Relaxed structures: amorphous Sr0.9Zr0.1O1.1 on 4H-SiC

The learned potential PET-MAD made the insulator by melting and quenching. DFT then relaxed each cell, the stacks only partly.

A periodic stack with two interfaces, and hydrogen caps where the channel is cut (C120H24O60Si120Sr40Zr4), relaxed in r2SCAN:
368
Lattice="9.2284 5.328 0 -9.2284 5.328 0 0 0 49.124" pbc="T T T"
Si 6.178 5.346 0.449
Si 3.07 5.357 0.42
C -4.609 4.385 0.529
C 0.025 1.763 0.586
C 3.086 1.798 0.582
C 1.539 4.443 0.605
C -7.679 4.456 0.572
C -1.503 4.463 0.562
C -3.118 7.094 0.557
C 0.01 7.137 0.557
C -1.529 9.746 0.61
C -3.014 1.789 0.711
C 4.621 4.465 0.709
C 3.083 7.12 0.687
Si 0.015 1.769 2.475
Si -7.689 4.449 2.465
Si -4.614 4.432 2.451
Si 1.526 4.437 2.536
Si -1.53 4.452 2.461
Si -6.15 7.095 2.47
Si -3.088 7.086 2.46
Si -0.006 7.107 2.462
Si -1.523 9.761 2.543
Si -3.059 1.791 2.581
Si 4.614 4.432 2.616
Si 3.07 7.119 2.568
C -1.538 0.888 3.142
C 1.538 0.888 3.142
C -6.152 3.552 3.142
C -3.076 3.552 3.142
C 0 3.552 3.142
C 3.076 3.552 3.142
C 6.152 3.552 3.142
C -4.614 6.216 3.142
C -1.538 6.216 3.142
C 1.538 6.216 3.142
C 4.614 6.216 3.142
C 0 8.88 3.142
Si -1.538 0.888 5.036
Si 1.538 0.888 5.036
Si -6.152 3.552 5.036
Si -3.076 3.552 5.036
Si 0 3.552 5.036
Si 3.076 3.552 5.036
Si 6.152 3.552 5.036
Si -4.614 6.216 5.036
Si -1.538 6.216 5.036
Si 1.538 6.216 5.036
Si 4.614 6.216 5.036
Si 0 8.88 5.036
C -3.076 1.776 5.666
C 0 1.776 5.666
C 3.076 1.776 5.666
C -7.69 4.44 5.666
C -4.614 4.44 5.666
C -1.538 4.44 5.666
C 1.538 4.44 5.666
C 4.614 4.44 5.666
C 7.69 4.44 5.666
C -3.076 7.104 5.666
C 0 7.104 5.666
C 3.076 7.104 5.666
Si -3.076 1.776 7.554
Si 0 1.776 7.554
Si 3.076 1.776 7.554
Si -7.69 4.44 7.554
Si -4.614 4.44 7.554
Si -1.538 4.44 7.554
Si 1.538 4.44 7.554
Si 4.614 4.44 7.554
Si 7.69 4.44 7.554
Si -3.076 7.104 7.554
Si 0 7.104 7.554
Si 3.076 7.104 7.554
C 0 0 8.178
C -4.614 2.664 8.178
C -1.538 2.664 8.178
C 1.538 2.664 8.178
C 4.614 2.664 8.178
C -6.152 5.328 8.178
C -3.076 5.328 8.178
C 0 5.328 8.178
C 3.076 5.328 8.178
C 6.152 5.328 8.178
C -1.538 7.992 8.178
C 1.538 7.992 8.178
Si 0 0 10.071
Si -4.614 2.664 10.071
Si -1.538 2.664 10.071
Si 1.538 2.664 10.071
Si 4.614 2.664 10.071
Si -6.152 5.328 10.071
Si -3.076 5.328 10.071
Si 0 5.328 10.071
Si 3.076 5.328 10.071
Si 6.152 5.328 10.071
Si -1.538 7.992 10.071
Si 1.538 7.992 10.071
C -3.076 1.776 10.702
C 0 1.776 10.702
C 3.076 1.776 10.702
C -7.69 4.44 10.702
C -4.614 4.44 10.702
C -1.538 4.44 10.702
C 1.538 4.44 10.702
C 4.614 4.44 10.702
C 7.69 4.44 10.702
C -3.076 7.104 10.702
C 0 7.104 10.702
C 3.076 7.104 10.702
H -3.076 1.776 11.772
H 0 1.776 11.772
H 3.076 1.776 11.772
H -7.69 4.44 11.772
H -4.614 4.44 11.772
H -1.538 4.44 11.772
H 1.538 4.44 11.772
H 4.614 4.44 11.772
H 7.69 4.44 11.772
H -3.076 7.104 11.772
H 0 7.104 11.772
H 3.076 7.104 11.772
H -3.076 1.776 15.632
H 0 1.776 15.632
H 3.076 1.776 15.632
H -7.69 4.44 15.632
H -4.614 4.44 15.632
H -1.538 4.44 15.632
H 1.538 4.44 15.632
H 4.614 4.44 15.632
H 7.69 4.44 15.632
H -3.076 7.104 15.632
H 0 7.104 15.632
H 3.076 7.104 15.632
C -3.076 1.776 16.702
C 0 1.776 16.702
C 3.076 1.776 16.702
C -7.69 4.44 16.702
C -4.614 4.44 16.702
C -1.538 4.44 16.702
C 1.538 4.44 16.702
C 4.614 4.44 16.702
C 7.69 4.44 16.702
C -3.076 7.104 16.702
C 0 7.104 16.702
C 3.076 7.104 16.702
Si 0 0 17.333
Si -4.614 2.664 17.333
Si -1.538 2.664 17.333
Si 1.538 2.664 17.333
Si 4.614 2.664 17.333
Si -6.152 5.328 17.333
Si -3.076 5.328 17.333
Si 0 5.328 17.333
Si 3.076 5.328 17.333
Si 6.152 5.328 17.333
Si -1.538 7.992 17.333
Si 1.538 7.992 17.333
C 0 0 19.227
C -4.614 2.664 19.227
C -1.538 2.664 19.227
C 1.538 2.664 19.227
C 4.614 2.664 19.227
C -6.152 5.328 19.227
C -3.076 5.328 19.227
C 0 5.328 19.227
C 3.076 5.328 19.227
C 6.152 5.328 19.227
C -1.538 7.992 19.227
C 1.538 7.992 19.227
Si -3.076 1.776 19.85
Si 0 1.776 19.85
Si 3.076 1.776 19.85
Si -7.69 4.44 19.85
Si -4.614 4.44 19.85
Si -1.538 4.44 19.85
Si 1.538 4.44 19.85
Si 4.614 4.44 19.85
Si 7.69 4.44 19.85
Si -3.076 7.104 19.85
Si 0 7.104 19.85
Si 3.076 7.104 19.85
C -3.076 1.776 21.738
C 0 1.776 21.738
C 3.076 1.776 21.738
C -7.69 4.44 21.738
C -4.614 4.44 21.738
C -1.538 4.44 21.738
C 1.538 4.44 21.738
C 4.614 4.44 21.738
C 7.69 4.44 21.738
C -3.076 7.104 21.738
C 0 7.104 21.738
C 3.076 7.104 21.738
Si -1.538 0.888 22.369
Si 1.538 0.888 22.369
Si -6.152 3.552 22.369
Si -3.076 3.552 22.369
Si 0 3.552 22.369
Si 3.076 3.552 22.369
Si 6.152 3.552 22.369
Si -4.614 6.216 22.369
Si -1.538 6.216 22.369
Si 1.538 6.216 22.369
Si 4.614 6.216 22.369
Si 0 8.88 22.369
C -1.538 0.888 24.262
C 1.538 0.888 24.262
C -6.152 3.552 24.262
C -3.076 3.552 24.262
C 0 3.552 24.262
C 3.076 3.552 24.262
C 6.152 3.552 24.262
C -4.614 6.216 24.262
C -1.538 6.216 24.262
C 1.538 6.216 24.262
C 4.614 6.216 24.262
C 0 8.88 24.262
Si 7.689 4.456 24.844
Si -3.089 7.094 24.849
Si 0.015 7.092 24.83
Si -0.005 1.772 24.914
Si 3.07 1.779 24.926
Si -7.685 4.441 24.886
Si -4.614 4.439 24.918
Si -1.541 4.429 24.9
Si 1.533 4.438 24.933
Si 4.605 4.443 24.927
Si 3.08 7.102 24.924
Si 6.146 7.099 24.934
C 0.012 7.082 26.731
C 1.527 9.751 26.738
C -0.042 1.753 26.795
C 3.058 1.771 26.82
C -1.556 4.435 26.768
C 1.511 4.447 26.841
C 4.607 4.428 26.818
C 7.687 4.444 26.761
C -4.621 4.459 26.804
C -3.083 7.089 26.787
C 3.067 7.092 26.817
C 6.139 7.085 26.837
Si -1.524 7.984 26.901
Si -6.197 5.306 27.443
Si -3.071 5.3 27.449
Si -0.055 5.322 27.441
Si 1.533 7.999 27.392
Si 0.022 10.629 27.418
Si 1.483 2.644 27.452
Si -4.63 2.683 27.459
Si -1.565 2.678 27.456
Si 4.595 2.659 27.465
Si 3.073 5.311 27.503
Si 6.145 5.297 27.497
O 1.348 2.591 29.041
O -6.358 5.182 29.048
O 1.345 7.972 29.004
O 0.018 10.473 29.032
O -4.636 2.781 29.062
O -1.583 2.868 29.083
O 6.293 5.138 29.107
O 3.121 5.275 29.141
O -2.982 5.388 29.091
O -0.26 5.53 29.055
O -4.465 7.896 29.071
Sr -2.172 8.006 29.924
Zr -1.545 4.516 30.52
Sr 4.909 6.407 30.522
Zr 1.337 9.494 30.484
Sr -0.241 1.612 30.592
Sr 3.004 2.909 30.557
Sr -4.768 4.627 30.617
Sr 1.485 6.168 30.624
O 0.216 4.026 31.371
O -0.357 8.929 31.386
O -7.431 5.892 31.466
O 2.685 8.31 31.522
O -2.757 3.26 31.748
O -1.974 6.155 31.695
O 3.343 5.141 32.32
O -4.899 7.515 32.689
Sr -1.324 8.063 33.372
Zr 4.301 3.939 33.581
Sr 0.591 4.354 33.637
Sr -3.301 5.301 33.725
Sr -6.947 6.252 33.736
Sr -2.351 1.751 33.839
O 6.177 4.647 33.831
Sr 2.891 7.559 33.908
O 0.061 1.951 34.055
O 0.583 6.732 34.389
O -5.431 4.488 34.679
O 2.842 3.506 34.888
O -1.777 3.883 35.115
O -2.869 7.143 35.435
O 4.277 6.418 35.903
Zr -0.09 2.174 36.063
Sr -0.832 6.046 36.248
O 1.488 1.005 36.456
O -1.733 1.192 36.47
Sr -5.138 6.627 36.459
Sr 6.03 4.56 36.633
Sr -3.688 3.052 36.813
Sr 2.526 4.956 36.911
O 0.352 3.78 37.228
Sr 1.736 9.304 37.221
O 3.797 3.169 37.989
O 0.561 7.043 37.961
O -5.353 4.708 38.056
Sr 1.961 1.77 39.028
O 6.494 4.487 39.014
O -2.675 3.026 39.095
O 0.664 10.263 39.189
Sr -0.667 4.505 39.359
Sr -1.3 1.044 39.613
Sr -0.773 8.216 39.605
Sr 4.948 2.968 40.075
Sr -4.031 4.749 40.068
Sr 4.872 6.363 40.348
O 0.403 2.827 40.547
O -2.187 6.343 40.504
Sr -7.094 4.207 40.852
O -5.848 6.373 41.048
O 3.698 4.623 41.493
O -5.079 3.026 41.649
O 6.674 5.875 41.874
O 0.376 8.24 41.883
Sr 1.784 3.487 42.462
Sr -1.263 6.558 42.857
Sr -0.673 10.258 43.094
Sr -3.011 2.559 43.208
Sr 2.429 7.248 43.222
Sr -5.324 5.779 43.32
Sr 5.097 4.476 43.434
O 0.89 5.401 44.072
O -3.072 5.076 44.151
O -1.998 8.565 44.282
O 3.33 2.658 44.368
O -7.161 4.305 44.373
O -1.042 1.615 44.61
O 4.58 6.573 44.57
Sr 1.366 1.069 45.86
Sr -1.22 4.238 45.858
Sr -3.515 7.175 45.966
Sr 0.072 8.277 45.998
Sr -5.38 3.553 46.126
Sr 2.469 4.578 46.087
Sr 6.743 6.089 46.336
O 1.509 2.821 47.432
O -3.071 5.233 47.361
O -6.143 5.443 47.392
O 0.219 5.427 47.382
O -1.715 8.032 47.44
O -0.142 10.527 47.396
O -1.591 2.576 47.499
O 4.485 3.196 47.496
O 1.867 7.971 47.463
O 4.778 7.34 47.591
Si 1.547 2.662 49.033
Si 4.582 2.726 49.042
Si -3.074 5.29 48.98
Si -6.138 5.351 49.005
Si 0.03 5.381 48.987
Si -1.586 7.963 49.04
Si 0.008 10.644 49.014
Si -1.487 2.677 49.089
Si 4.667 7.873 49.111
Si 1.585 8.013 49.052

A periodic stack with two interfaces, and hydrogen caps where the channel is cut (C120H24O60Si120Sr40Zr4), relaxed in r2SCAN:
368
Lattice="9.2284 5.328 0 -9.2284 5.328 0 0 0 51.6217" pbc="T T T"
Si -6.174 5.314 -0.001
Si 6.188 5.261 0.022
Si -1.522 7.925 0.021
Si 1.506 7.969 0.037
C -1.515 4.399 0.528
C 1.587 4.443 0.523
Si -0.004 10.632 0.456
C 0.02 1.776 0.593
C 4.628 4.432 0.619
C -4.614 4.468 0.636
C -6.151 7.1 0.574
C -3.087 7.104 0.606
C 6.147 7.074 0.591
C 3.08 7.152 0.63
C 0.005 7.064 0.662
C -1.52 9.712 0.692
C 1.538 9.745 0.681
Si 0.006 1.788 2.541
Si 3.084 1.782 2.477
Si -1.537 4.431 2.464
Si 1.555 4.44 2.457
Si 4.61 4.438 2.495
Si -4.611 4.45 2.507
Si -3.083 7.1 2.493
Si 0.001 7.086 2.524
Si 3.077 7.107 2.505
Si 6.144 7.102 2.49
Si -1.543 9.751 2.582
Si 1.546 9.759 2.581
C -1.538 0.888 3.142
C 1.538 0.888 3.142
C -6.152 3.552 3.142
C -3.076 3.552 3.142
C 0 3.552 3.142
C 3.076 3.552 3.142
C 6.152 3.552 3.142
C -4.614 6.216 3.142
C -1.538 6.216 3.142
C 1.538 6.216 3.142
C 4.614 6.216 3.142
C 0 8.88 3.142
Si -1.538 0.888 5.036
Si 1.538 0.888 5.036
Si -6.152 3.552 5.036
Si -3.076 3.552 5.036
Si 0 3.552 5.036
Si 3.076 3.552 5.036
Si 6.152 3.552 5.036
Si -4.614 6.216 5.036
Si -1.538 6.216 5.036
Si 1.538 6.216 5.036
Si 4.614 6.216 5.036
Si 0 8.88 5.036
C -3.076 1.776 5.666
C 0 1.776 5.666
C 3.076 1.776 5.666
C -7.69 4.44 5.666
C -4.614 4.44 5.666
C -1.538 4.44 5.666
C 1.538 4.44 5.666
C 4.614 4.44 5.666
C 7.69 4.44 5.666
C -3.076 7.104 5.666
C 0 7.104 5.666
C 3.076 7.104 5.666
Si -3.076 1.776 7.554
Si 0 1.776 7.554
Si 3.076 1.776 7.554
Si -7.69 4.44 7.554
Si -4.614 4.44 7.554
Si -1.538 4.44 7.554
Si 1.538 4.44 7.554
Si 4.614 4.44 7.554
Si 7.69 4.44 7.554
Si -3.076 7.104 7.554
Si 0 7.104 7.554
Si 3.076 7.104 7.554
C 0 0 8.178
C -4.614 2.664 8.178
C -1.538 2.664 8.178
C 1.538 2.664 8.178
C 4.614 2.664 8.178
C -6.152 5.328 8.178
C -3.076 5.328 8.178
C 0 5.328 8.178
C 3.076 5.328 8.178
C 6.152 5.328 8.178
C -1.538 7.992 8.178
C 1.538 7.992 8.178
Si 0 0 10.071
Si -4.614 2.664 10.071
Si -1.538 2.664 10.071
Si 1.538 2.664 10.071
Si 4.614 2.664 10.071
Si -6.152 5.328 10.071
Si -3.076 5.328 10.071
Si 0 5.328 10.071
Si 3.076 5.328 10.071
Si 6.152 5.328 10.071
Si -1.538 7.992 10.071
Si 1.538 7.992 10.071
C -3.076 1.776 10.702
C 0 1.776 10.702
C 3.076 1.776 10.702
C -7.69 4.44 10.702
C -4.614 4.44 10.702
C -1.538 4.44 10.702
C 1.538 4.44 10.702
C 4.614 4.44 10.702
C 7.69 4.44 10.702
C -3.076 7.104 10.702
C 0 7.104 10.702
C 3.076 7.104 10.702
H -3.076 1.776 11.772
H 0 1.776 11.772
H 3.076 1.776 11.772
H -7.69 4.44 11.772
H -4.614 4.44 11.772
H -1.538 4.44 11.772
H 1.538 4.44 11.772
H 4.614 4.44 11.772
H 7.69 4.44 11.772
H -3.076 7.104 11.772
H 0 7.104 11.772
H 3.076 7.104 11.772
H -3.076 1.776 15.632
H 0 1.776 15.632
H 3.076 1.776 15.632
H -7.69 4.44 15.632
H -4.614 4.44 15.632
H -1.538 4.44 15.632
H 1.538 4.44 15.632
H 4.614 4.44 15.632
H 7.69 4.44 15.632
H -3.076 7.104 15.632
H 0 7.104 15.632
H 3.076 7.104 15.632
C -3.076 1.776 16.702
C 0 1.776 16.702
C 3.076 1.776 16.702
C -7.69 4.44 16.702
C -4.614 4.44 16.702
C -1.538 4.44 16.702
C 1.538 4.44 16.702
C 4.614 4.44 16.702
C 7.69 4.44 16.702
C -3.076 7.104 16.702
C 0 7.104 16.702
C 3.076 7.104 16.702
Si 0 0 17.333
Si -4.614 2.664 17.333
Si -1.538 2.664 17.333
Si 1.538 2.664 17.333
Si 4.614 2.664 17.333
Si -6.152 5.328 17.333
Si -3.076 5.328 17.333
Si 0 5.328 17.333
Si 3.076 5.328 17.333
Si 6.152 5.328 17.333
Si -1.538 7.992 17.333
Si 1.538 7.992 17.333
C 0 0 19.227
C -4.614 2.664 19.227
C -1.538 2.664 19.227
C 1.538 2.664 19.227
C 4.614 2.664 19.227
C -6.152 5.328 19.227
C -3.076 5.328 19.227
C 0 5.328 19.227
C 3.076 5.328 19.227
C 6.152 5.328 19.227
C -1.538 7.992 19.227
C 1.538 7.992 19.227
Si -3.076 1.776 19.85
Si 0 1.776 19.85
Si 3.076 1.776 19.85
Si -7.69 4.44 19.85
Si -4.614 4.44 19.85
Si -1.538 4.44 19.85
Si 1.538 4.44 19.85
Si 4.614 4.44 19.85
Si 7.69 4.44 19.85
Si -3.076 7.104 19.85
Si 0 7.104 19.85
Si 3.076 7.104 19.85
C -3.076 1.776 21.738
C 0 1.776 21.738
C 3.076 1.776 21.738
C -7.69 4.44 21.738
C -4.614 4.44 21.738
C -1.538 4.44 21.738
C 1.538 4.44 21.738
C 4.614 4.44 21.738
C 7.69 4.44 21.738
C -3.076 7.104 21.738
C 0 7.104 21.738
C 3.076 7.104 21.738
Si -1.538 0.888 22.369
Si 1.538 0.888 22.369
Si -6.152 3.552 22.369
Si -3.076 3.552 22.369
Si 0 3.552 22.369
Si 3.076 3.552 22.369
Si 6.152 3.552 22.369
Si -4.614 6.216 22.369
Si -1.538 6.216 22.369
Si 1.538 6.216 22.369
Si 4.614 6.216 22.369
Si 0 8.88 22.369
C -1.538 0.888 24.262
C 1.538 0.888 24.262
C -6.152 3.552 24.262
C -3.076 3.552 24.262
C 0 3.552 24.262
C 3.076 3.552 24.262
C 6.152 3.552 24.262
C -4.614 6.216 24.262
C -1.538 6.216 24.262
C 1.538 6.216 24.262
C 4.614 6.216 24.262
C 0 8.88 24.262
Si -1.553 4.431 24.828
Si 1.552 4.424 24.822
Si 0.002 7.126 24.849
Si -0.005 1.756 24.915
Si 3.073 1.779 24.92
Si -7.686 4.437 24.948
Si 4.619 4.448 24.907
Si -4.618 4.453 24.912
Si -3.084 7.108 24.914
Si 3.083 7.111 24.911
Si 6.151 7.103 24.91
Si 7.676 4.439 24.952
C -1.543 4.442 26.732
C 1.54 4.416 26.713
C -0.026 1.745 26.796
C -3.088 1.816 26.78
C 3.061 1.817 26.81
C -4.619 4.48 26.789
C 4.602 4.464 26.776
Si 0.014 5.327 26.842
C -3.081 7.103 26.796
C 0.007 7.121 26.785
C 3.075 7.11 26.79
C 7.653 4.427 26.878
C 1.533 9.758 26.872
Si 1.48 2.649 27.431
Si -4.624 2.714 27.428
Si -1.545 2.664 27.416
Si 4.624 2.704 27.432
Si -3.072 5.336 27.433
Si 3.06 5.331 27.382
Si -6.151 5.378 27.469
Si 6.093 5.4 27.487
Si -1.555 7.953 27.496
Si 1.566 7.962 27.52
Si -0.033 10.628 27.523
O -4.684 2.837 29.028
O 1.314 2.784 29.041
O -1.525 2.881 29.013
O 2.831 5.237 28.974
O 4.733 2.777 29.056
O -2.849 5.258 29.05
O -6.119 5.527 29.087
O 5.947 5.56 29.094
O -1.439 7.713 29.11
O 1.522 7.79 29.15
O -0.066 10.602 29.158
Sr -0.478 5.401 29.759
Sr 6.535 3.863 30.425
Sr 2.932 3.519 30.508
Sr -4.363 6.202 30.531
Sr 3.409 6.816 30.506
Sr -0.191 1.826 30.589
Sr -7.483 4.409 30.552
Sr -3.155 3.256 30.736
O -0.982 4.085 31.816
O 4.727 2.846 32.032
O -5.322 4.539 32.081
O 2.364 5.278 32.126
O 0.794 0.58 32.497
O 5.613 6.876 32.537
Sr 4.337 4.872 33.438
Sr 0.398 5.296 33.406
Sr -6.152 6.457 33.54
Sr -1.583 2.221 33.919
Sr -4.932 3.131 34.069
Sr 0.168 9.776 34.3
O -0.46 7.335 34.949
O 3.394 6.358 35.239
O 4.077 2.766 35.342
O 0.141 3.613 35.263
O -6.776 4.615 35.261
O 7.657 5.568 35.546
O -3.015 3.176 35.66
Sr -2.819 8.385 36.01
Sr -1.479 5.194 36.228
Sr 2.339 4.133 36.336
Sr 1.732 7.72 36.297
Sr 5.374 6.371 36.754
Sr -0.416 1.909 37.121
Sr -5.572 6.184 37.088
O -3.064 6.446 37.41
O 1.843 2.289 37.834
O 0.373 6.209 37.986
O 6.278 4.15 38.318
O 3.375 5.333 38.289
O 2.75 8.218 38.535
O -2.579 1.843 38.833
Sr -1.574 7.463 39.083
Sr -4.286 3.693 39.225
Zr 1.91 6.356 39.243
Sr 3.275 3.229 39.631
Zr 6.584 5.4 39.794
O -5.426 6.007 39.841
Sr -7.367 4.403 40.283
O -0.961 9.979 40.491
O 1.948 4.945 40.774
O 1.224 7.525 40.835
O -2.018 6.724 41.271
O 5.412 5.036 41.402
O -5.077 3.522 41.459
Sr -4.082 5.705 41.868
Sr 0.07 5.892 42.2
Sr 3.331 6.758 42.173
Sr -2.157 8.789 42.4
O -4.002 7.141 43.9
O 1.671 6.739 44.031
O -1.391 5.372 44.4
O -1.527 8.482 44.792
Sr 4.585 4.126 45.2
Zr -2.429 6.797 45.265
Sr -6.034 6.605 45.368
Sr 0.802 5.221 45.577
Sr 0.85 8.583 45.624
O 2.4 3.421 45.91
O -4.044 7.228 46.6
O -6.776 5.013 46.964
O 4.956 5.055 47.196
O -1.33 6.326 47.208
O 1.517 6.79 47.345
O -0.273 9.063 47.778
Sr -2.81 8.752 48.268
Sr 2.838 4.137 48.386
Sr 2.968 8.383 48.45
Sr -4.817 6.088 48.599
Zr -0.025 7.247 48.602
Sr -1.513 4.313 48.673
Sr -8.455 5.712 48.818
Sr 5.698 6.606 48.755
O 1.508 2.57 49.849
O -1.497 2.347 49.9
O 4.556 2.722 49.891
O 0.085 5.449 49.895
O -4.55 2.907 49.994
O -6.426 5.177 50.016
O -3.084 5.349 49.955
O 3.391 5.673 49.971
O -1.451 7.848 50.031
O 1.331 8.074 50.036
O 6.459 5.033 50.072
Si -1.548 2.58 51.525
Si 1.577 2.66 51.478
Si 4.611 2.68 51.532
Si 3.16 5.409 51.549
Si -4.608 2.718 51.605
Si -3.076 5.331 51.58
Si 0.043 5.325 51.553
